Relaxed structures: Pm-3m VRh3(110) on R-3c LaAlO3(11-20)

2 cells of VRh3(110) on 1 of LaAlO3(11-20), with [1-10] along [1-10-1]; the film is strained by +0.4% and +0.1% in the plane and +0.0% along its normal. The learned potential PET-MAD placed the film on the substrate, for up to three pairs of terminations. DFT then relaxed up to 6 Å on each side of the interface, with the rest of the substrate held and the rest of the film rigid, and the same atoms of each slab alone.

The interface (14 Al, 14 La, 42 O, 30 Rh and 10 V atoms), relaxed in r2SCAN+rVV10:
110
Lattice="5.3394 0 0 -0.0204 7.5582 0 0 0 44.8" pbc="T T F"
O 1.657 0.021 6.663
O 1.631 3.772 6.707
O 5.159 5.679 7.51
La 2.603 1.896 7.65
La 2.596 5.682 7.631
O 5.227 1.883 7.676
Al 0.139 3.81 7.777
Al 0.149 7.535 7.754
O 3.912 3.824 8.859
O 3.961 7.517 8.938
O 1.189 3.871 9.248
O 1.243 7.45 9.179
O 2.647 1.891 10.25
Al 2.665 0.006 10.375
La 5.32 1.877 10.378
Al 2.667 3.773 10.374
La 5.282 5.689 10.402
O 2.71 5.666 10.493
O 4.091 3.672 11.617
O 1.333 0.093 11.728
O 3.996 0.099 11.722
O 1.436 3.693 11.837
O -0.015 5.669 12.902
Al 0 0 13.052
La 2.665 1.89 13.052
Al -0.01 3.779 13.052
La 2.654 5.669 13.052
O -0.005 1.89 13.203
O 3.919 3.885 14.314
O 1.39 7.452 14.314
O 1.249 3.885 14.465
O 4.06 7.452 14.465
O 2.665 1.89 15.576
Al 2.67 0 15.727
La -0.005 1.89 15.727
Al 2.659 3.779 15.727
La -0.015 5.669 15.727
O 2.654 5.669 15.877
O 1.26 0.106 16.989
O 4.07 3.673 16.989
O 3.929 0.106 17.14
O 1.4 3.673 17.14
O -0.015 5.669 18.251
Al 0 0 18.402
La 2.665 1.89 18.402
Al -0.01 3.779 18.402
La 2.654 5.669 18.402
O -0.005 1.89 18.552
O 1.421 7.467 19.624
O 1.308 3.877 19.744
O 3.977 3.868 19.739
O 4.083 7.47 19.855
O 2.687 1.888 20.977
La 5.314 1.907 21.075
Al 2.632 3.788 21.084
La -0.008 5.657 21.064
Al 2.633 7.552 21.082
O 2.66 5.672 21.197
O 1.176 0.059 22.227
O 1.251 3.716 22.325
O 3.893 3.732 22.54
O 3.822 0.051 22.624
O 5.25 5.671 23.6
Al 0.033 0.015 23.658
O 5.26 1.888 23.713
Al 0.034 3.767 23.69
La 2.676 1.903 23.845
La 2.684 5.661 23.791
O 1.496 3.812 24.839
O 1.472 7.532 24.784
Rh 3.919 3.787 26.405
Rh 3.903 7.557 26.435
V 1.033 3.791 26.581
V 1.126 7.555 26.563
Rh 2.528 1.888 27.619
Rh 5.209 1.883 27.631
Rh 2.524 5.678 27.64
Rh 5.203 5.682 27.632
Rh 1.204 0.005 29.081
V 3.843 0.007 29.08
Rh 1.214 3.781 29.076
V 3.863 3.78 29.085
Rh 2.535 1.893 30.355
Rh 5.2 1.896 30.366
Rh 2.523 5.672 30.358
Rh 5.188 5.67 30.365
V 1.201 0.004 31.692
Rh 3.871 0.004 31.692
V 1.191 3.783 31.692
Rh 3.861 3.783 31.692
Rh 2.531 1.893 33.025
Rh 5.2 1.893 33.025
Rh 2.521 5.672 33.025
Rh 5.19 5.672 33.025
Rh 1.2 0.004 34.32
Rh 1.19 3.783 34.32
V 3.873 0.004 34.375
V 3.862 3.783 34.375
Rh 2.536 1.894 35.653
Rh 5.195 1.892 35.652
Rh 2.526 5.673 35.653
Rh 5.185 5.671 35.652
Rh 3.871 0.003 36.947
Rh 3.86 3.782 36.947
V 1.204 0.004 37.074
V 1.194 3.783 37.074
Rh 2.488 1.887 38.229
Rh 5.25 1.896 38.227
Rh 2.478 5.666 38.229
Rh 5.24 5.675 38.227

The strained slab of Pm-3m VRh3(110) alone (30 Rh and 10 V atoms), relaxed in r2SCAN+rVV10:
40
Lattice="5.3394 0 0 -0.0204 7.5582 0 0 0 25.6" pbc="T T F"
Rh 3.878 0.005 6.92
Rh 3.868 3.784 6.92
V 1.21 0.005 7.082
V 1.2 3.785 7.082
Rh 2.523 1.894 8.043
Rh 5.223 1.894 8.044
Rh 2.513 5.673 8.043
Rh 5.213 5.673 8.044
Rh 1.208 0.005 9.455
V 3.88 0.006 9.473
Rh 1.198 3.784 9.455
V 3.869 3.785 9.473
Rh 2.537 1.894 10.797
Rh 5.21 1.895 10.797
Rh 2.527 5.673 10.797
Rh 5.199 5.674 10.797
V 1.209 0.005 12.133
Rh 3.879 0.005 12.133
V 1.199 3.784 12.133
Rh 3.869 3.784 12.133
Rh 2.539 1.895 13.466
Rh 5.209 1.895 13.466
Rh 2.529 5.674 13.466
Rh 5.198 5.674 13.466
Rh 1.209 0.006 14.761
V 3.881 0.005 14.816
Rh 1.198 3.785 14.761
V 3.871 3.784 14.816
Rh 2.544 1.895 16.094
Rh 5.204 1.893 16.093
Rh 2.534 5.675 16.094
Rh 5.193 5.672 16.093
Rh 3.879 0.004 17.388
Rh 3.869 3.784 17.388
V 1.212 0.005 17.515
V 1.202 3.785 17.515
Rh 2.496 1.889 18.67
Rh 5.258 1.897 18.668
Rh 2.486 5.668 18.67
Rh 5.248 5.676 18.668

The interface (14 Al, 14 La, 42 O, 30 Rh and 10 V atoms), relaxed in r2SCAN+rVV10:
110
Lattice="5.3394 0 0 -0.0204 7.5582 0 0 0 44.8" pbc="T T F"
O 3.661 0.018 6.668
O 1.663 3.761 6.664
La 2.662 1.891 7.632
O -0.013 5.671 7.572
La 2.653 5.672 7.591
O -0.005 1.888 7.696
Al 0.2 3.797 7.758
Al 5.107 7.542 7.759
O 3.891 3.825 8.768
O 1.415 7.513 8.777
O 1.177 3.83 9.267
O 4.129 7.504 9.268
O 2.667 1.89 10.251
Al 2.667 0.007 10.355
La -0.005 1.89 10.358
Al 2.662 3.771 10.354
La -0.015 5.671 10.378
O 2.654 5.668 10.446
O 1.22 0.08 11.571
O 4.11 3.7 11.569
O 3.873 0.086 11.837
O 1.455 3.691 11.837
O -0.015 5.669 12.882
Al 0 0 13.032
La 2.665 1.89 13.032
Al -0.01 3.779 13.032
La 2.654 5.669 13.032
O -0.005 1.89 13.183
O 3.919 3.885 14.295
O 1.39 7.452 14.295
O 1.249 3.885 14.445
O 4.06 7.452 14.445
O 2.665 1.89 15.557
Al 2.67 0 15.707
La -0.005 1.89 15.707
Al 2.659 3.779 15.707
La -0.015 5.669 15.707
O 2.654 5.669 15.858
O 1.26 0.106 16.969
O 4.07 3.673 16.969
O 3.929 0.106 17.12
O 1.4 3.673 17.12
O -0.015 5.669 18.232
Al 0 0 18.382
La 2.665 1.89 18.382
Al -0.01 3.779 18.382
La 2.654 5.669 18.382
O -0.005 1.89 18.532
O 3.888 3.869 19.607
O 1.42 7.465 19.608
O 1.217 3.861 19.843
O 4.09 7.48 19.843
O 2.659 1.89 20.943
La 5.333 1.89 21.04
La 5.322 5.668 21.034
Al 2.672 3.787 21.071
Al 2.635 7.551 21.071
O 2.658 5.669 21.169
O 1.218 0.052 22.238
O 4.108 3.72 22.237
O 3.813 0.056 22.611
O 1.512 3.734 22.61
O 5.314 5.669 23.518
Al 0.021 0.015 23.581
O 0 1.89 23.636
Al 5.303 3.765 23.582
La 2.653 5.67 23.847
La 2.66 1.891 23.91
O 4.145 3.816 24.979
O 1.151 7.516 24.982
Rh 2.437 3.787 26.327
Rh 2.856 7.557 26.329
V 5.27 3.787 26.527
V 0.024 7.552 26.528
Rh 1.329 1.875 27.642
Rh 3.986 1.909 27.642
Rh 1.32 5.69 27.649
Rh 3.978 5.652 27.646
Rh 0 0.003 29.026
V 2.636 0.007 29.029
V 2.678 3.776 29.028
Rh 5.314 3.781 29.027
Rh 1.32 1.887 30.337
Rh 3.993 1.897 30.337
Rh 1.309 5.676 30.338
Rh 3.983 5.666 30.337
Rh 2.661 0.002 31.668
V 5.331 0.002 31.668
Rh 2.651 3.781 31.668
V 5.321 3.781 31.668
Rh 1.321 1.892 33.001
Rh 3.991 1.892 33.001
Rh 1.311 5.671 33.001
Rh 3.981 5.671 33.001
Rh 5.331 0.003 34.296
Rh 5.32 3.782 34.296
V 2.663 0.002 34.351
V 2.653 3.781 34.351
Rh 1.327 1.893 35.629
Rh 3.986 1.89 35.628
Rh 1.317 5.672 35.629
Rh 3.976 5.669 35.628
Rh 2.661 0.002 36.923
Rh 2.651 3.781 36.923
V 5.334 0.003 37.05
V 5.324 3.782 37.05
Rh 1.278 1.886 38.205
Rh 4.041 1.894 38.203
Rh 1.268 5.665 38.205
Rh 4.031 5.673 38.203

The interface (14 Al, 14 La, 42 O, 30 Rh and 10 V atoms), relaxed in r2SCAN+rVV10:
110
Lattice="5.3394 0 0 -0.0204 7.5582 0 0 0 44.8" pbc="T T F"
O 1.689 0.021 6.654
O 3.636 3.759 6.656
La 2.665 1.893 7.64
O -0.015 5.668 7.55
La 2.654 5.67 7.595
O -0.003 1.89 7.683
Al 5.11 3.799 7.744
Al 0.199 7.539 7.744
O 1.404 3.832 8.809
O 3.905 7.505 8.804
O 4.12 3.844 9.234
O 1.188 7.489 9.232
O 2.665 1.889 10.242
Al 2.655 0.007 10.359
La 5.334 1.892 10.364
Al 2.674 3.772 10.36
La 5.323 5.67 10.378
O 2.656 5.67 10.464
O 4.045 0.082 11.652
O 1.286 3.697 11.655
O 1.388 0.105 11.762
O 3.943 3.671 11.761
O -0.015 5.669 12.887
Al 0 0 13.037
La 2.665 1.89 13.037
Al -0.01 3.779 13.037
La 2.654 5.669 13.037
O -0.005 1.89 13.188
O 3.919 3.885 14.299
O 1.39 7.452 14.299
O 1.249 3.885 14.45
O 4.06 7.452 14.45
O 2.665 1.89 15.561
Al 2.67 0 15.712
La -0.005 1.89 15.712
Al 2.659 3.779 15.712
La -0.015 5.669 15.712
O 2.654 5.669 15.862
O 1.26 0.106 16.974
O 4.07 3.673 16.974
O 3.929 0.106 17.124
O 1.4 3.673 17.124
O -0.015 5.669 18.236
Al 0 0 18.387
La 2.665 1.89 18.387
Al -0.01 3.779 18.387
La 2.654 5.669 18.387
O -0.005 1.89 18.537
O 1.308 3.881 19.733
O 3.989 3.877 19.728
O 4 7.445 19.732
O 1.32 7.472 19.729
O 2.68 1.89 20.916
La -0.015 5.668 21.037
La -0.004 1.888 21.062
Al 2.641 3.786 21.069
Al 2.669 7.551 21.069
O 2.639 5.669 21.186
O 4.015 0.065 22.348
O 1.32 3.685 22.35
O 1.426 0.081 22.505
O 3.909 3.728 22.503
O 0.008 5.669 23.507
Al 5.304 0.016 23.598
Al 0.03 3.762 23.597
O 5.313 1.891 23.663
La 2.653 5.67 23.822
La 2.672 1.891 23.886
O 1.138 3.833 25.023
O 4.173 7.485 25.023
Rh 2.456 0.002 26.314
Rh 2.873 3.779 26.316
V 0.018 3.787 26.544
V 5.292 7.544 26.543
Rh 1.34 1.9 27.655
Rh 3.992 1.877 27.653
Rh 1.328 5.657 27.661
Rh 3.977 5.679 27.665
V 2.688 0.004 29.042
Rh 5.324 0.001 29.039
Rh 0.005 3.777 29.039
V 2.642 3.772 29.042
Rh 1.328 1.892 30.349
Rh 4.001 1.886 30.348
Rh 1.318 5.665 30.349
Rh 3.991 5.671 30.349
V -0.01 3.778 31.679
Rh 2.659 3.778 31.679
V -0.021 7.557 31.679
Rh 2.649 7.557 31.679
Rh 1.33 1.889 33.013
Rh 3.999 1.889 33.013
Rh 1.319 5.668 33.013
Rh 3.989 5.668 33.013
Rh 5.339 0 34.308
Rh 5.329 3.779 34.308
V 2.661 3.778 34.362
V 2.651 7.557 34.362
Rh 1.335 1.889 35.64
Rh 3.994 1.887 35.64
Rh 1.325 5.668 35.64
Rh 3.984 5.666 35.64
Rh 2.659 3.777 36.935
Rh 2.649 7.557 36.935
V 0.003 -0.001 37.062
V -0.007 3.779 37.062
Rh 1.287 1.883 38.217
Rh 4.049 1.891 38.215
Rh 1.276 5.662 38.217
Rh 4.039 5.67 38.215
